Relaxed structures from a DFT study of CH2NH adsorbed on N/Ti-terminated TiN(100)

They can include metastable forms and reference structures, such as a clean host or a free molecule. Learned potentials proposed many of the starting structures, and made any amorphous part.

A slab (CH3N49Ti48), relaxed in rev-vdW-DF2 with the first 48 atoms held:
101
Lattice="10.7848 0 0 -4.148 9.9552 0 0 0 22.5" pbc="T T F"
N 0.01 0 6
Ti 2.084 0.415 6
N 4.158 0.83 6
Ti 6.232 1.244 6
N 8.306 1.659 6
Ti -0.405 2.074 6
N 1.669 2.489 6
Ti 3.743 2.904 6
N 5.817 3.318 6
Ti 7.891 3.733 6
N -0.82 4.148 6
Ti 1.254 4.563 6
N 3.328 4.978 6
Ti 5.402 5.392 6
N 7.476 5.807 6
Ti -1.234 6.222 6
N 0.84 6.637 6
Ti 2.914 7.052 6
N 4.988 7.466 6
Ti 7.062 7.881 6
N -1.649 8.296 6
Ti 0.425 8.711 6
N 2.499 9.126 6
Ti 4.573 9.54 6
Ti 0.01 0 8.115
N 2.084 0.415 8.115
Ti 4.158 0.83 8.115
N 6.232 1.244 8.115
Ti 8.306 1.659 8.115
N -0.405 2.074 8.115
Ti 1.669 2.489 8.115
N 3.743 2.904 8.115
Ti 5.817 3.318 8.115
N 7.891 3.733 8.115
Ti -0.82 4.148 8.115
N 1.254 4.563 8.115
Ti 3.328 4.978 8.115
N 5.402 5.392 8.115
Ti 7.476 5.807 8.115
N -1.234 6.222 8.115
Ti 0.84 6.637 8.115
N 2.914 7.052 8.115
Ti 4.988 7.466 8.115
N 7.062 7.881 8.115
Ti -1.649 8.296 8.115
N 0.425 8.711 8.115
Ti 2.499 9.126 8.115
N 4.573 9.54 8.115
N 0.01 0.005 10.244
Ti 2.087 0.422 10.218
N 4.157 0.83 10.24
Ti 6.227 1.241 10.22
N 8.306 1.66 10.245
Ti -0.406 2.102 10.231
N 1.667 2.49 10.243
Ti 3.737 2.897 10.217
N 5.822 3.32 10.243
Ti 7.92 3.744 10.235
N -0.82 4.149 10.24
Ti 1.226 4.553 10.236
N 3.324 4.975 10.243
Ti 5.409 5.398 10.216
N 7.479 5.806 10.244
Ti -1.234 6.196 10.231
N 0.84 6.636 10.246
Ti 2.92 7.055 10.219
N 4.989 7.466 10.24
Ti 7.059 7.874 10.22
N -1.649 8.292 10.245
Ti 0.426 8.716 10.221
N 2.499 9.126 10.241
Ti 4.57 9.535 10.22
Ti 4.159 0.828 12.236
Ti 8.299 1.655 12.235
Ti 1.678 2.486 12.235
Ti 5.816 3.316 12.232
Ti 3.329 4.976 12.232
Ti 7.47 5.809 12.236
Ti 0.845 6.641 12.236
Ti 4.988 7.466 12.235
Ti -1.65 8.3 12.233
Ti 2.499 9.125 12.235
Ti -4.139 9.952 12.231
N 2.083 0.413 12.389
N 6.232 1.243 12.386
N -0.404 2.062 12.387
N 3.745 2.903 12.385
N 7.868 3.725 12.373
Ti -0.818 4.158 12.362
N 1.281 4.565 12.371
N 5.402 5.391 12.386
N -1.237 6.237 12.384
N 2.914 7.051 12.387
N 7.061 7.883 12.388
N 0.425 8.711 12.389
N 4.573 9.541 12.389
N -0.81 4.237 14.525
H -1.054 5.158 14.91
H -0.243 2.351 15.111
C -0.514 3.362 15.43
H -0.526 3.594 16.5

A slab (CH3N49Ti48), relaxed in rev-vdW-DF2 with the first 48 atoms held:
101
Lattice="10.7848 0 0 -4.148 9.9552 0 0 0 22.5" pbc="T T F"
N 0.01 0 6
Ti 2.084 0.415 6
N 4.158 0.83 6
Ti 6.232 1.244 6
N 8.306 1.659 6
Ti -0.405 2.074 6
N 1.669 2.489 6
Ti 3.743 2.904 6
N 5.817 3.318 6
Ti 7.891 3.733 6
N -0.82 4.148 6
Ti 1.254 4.563 6
N 3.328 4.978 6
Ti 5.402 5.392 6
N 7.476 5.807 6
Ti -1.234 6.222 6
N 0.84 6.637 6
Ti 2.914 7.052 6
N 4.988 7.466 6
Ti 7.062 7.881 6
N -1.649 8.296 6
Ti 0.425 8.711 6
N 2.499 9.126 6
Ti 4.573 9.54 6
Ti 0.01 0 8.115
N 2.084 0.415 8.115
Ti 4.158 0.83 8.115
N 6.232 1.244 8.115
Ti 8.306 1.659 8.115
N -0.405 2.074 8.115
Ti 1.669 2.489 8.115
N 3.743 2.904 8.115
Ti 5.817 3.318 8.115
N 7.891 3.733 8.115
Ti -0.82 4.148 8.115
N 1.254 4.563 8.115
Ti 3.328 4.978 8.115
N 5.402 5.392 8.115
Ti 7.476 5.807 8.115
N -1.234 6.222 8.115
Ti 0.84 6.637 8.115
N 2.914 7.052 8.115
Ti 4.988 7.466 8.115
N 7.062 7.881 8.115
Ti -1.649 8.296 8.115
N 0.425 8.711 8.115
Ti 2.499 9.126 8.115
N 4.573 9.54 8.115
N 0.011 0 10.246
Ti 2.083 0.444 10.236
N 4.157 0.831 10.243
Ti 6.226 1.239 10.218
N 8.31 1.661 10.245
Ti -0.381 2.084 10.232
N 1.669 2.488 10.239
Ti 3.718 2.894 10.231
N 5.813 3.317 10.244
Ti 7.897 3.739 10.221
N -0.818 4.146 10.245
Ti 1.255 4.532 10.235
N 3.328 4.977 10.245
Ti 5.407 5.396 10.22
N 7.477 5.806 10.24
Ti -1.237 6.214 10.216
N 0.84 6.632 10.243
Ti 2.915 7.058 10.22
N 4.988 7.467 10.241
Ti 7.061 7.874 10.219
N -1.649 8.3 10.243
Ti 0.428 8.719 10.217
N 2.498 9.126 10.24
Ti 4.568 9.537 10.221
Ti 4.164 0.823 12.236
Ti 8.302 1.658 12.233
Ti 5.82 3.32 12.231
Ti -0.823 4.153 12.237
Ti 3.33 4.985 12.235
Ti 7.477 5.807 12.235
Ti 0.841 6.638 12.232
Ti 4.989 7.467 12.235
Ti -1.647 8.295 12.232
Ti 2.5 9.125 12.236
Ti -4.14 9.949 12.235
N 2.092 0.39 12.37
N 6.233 1.246 12.389
N -0.42 2.071 12.385
Ti 1.661 2.484 12.361
N 3.754 2.907 12.387
N 7.889 3.733 12.388
N 1.253 4.588 12.373
N 5.402 5.392 12.389
N -1.234 6.223 12.386
N 2.915 7.052 12.386
N 7.062 7.881 12.388
N 0.427 8.709 12.385
N 4.573 9.54 12.389
N 1.594 2.443 14.523
H 0.651 2.32 14.912
H 3.557 2.637 15.097
C 2.521 2.502 15.423
H 2.311 2.426 16.495
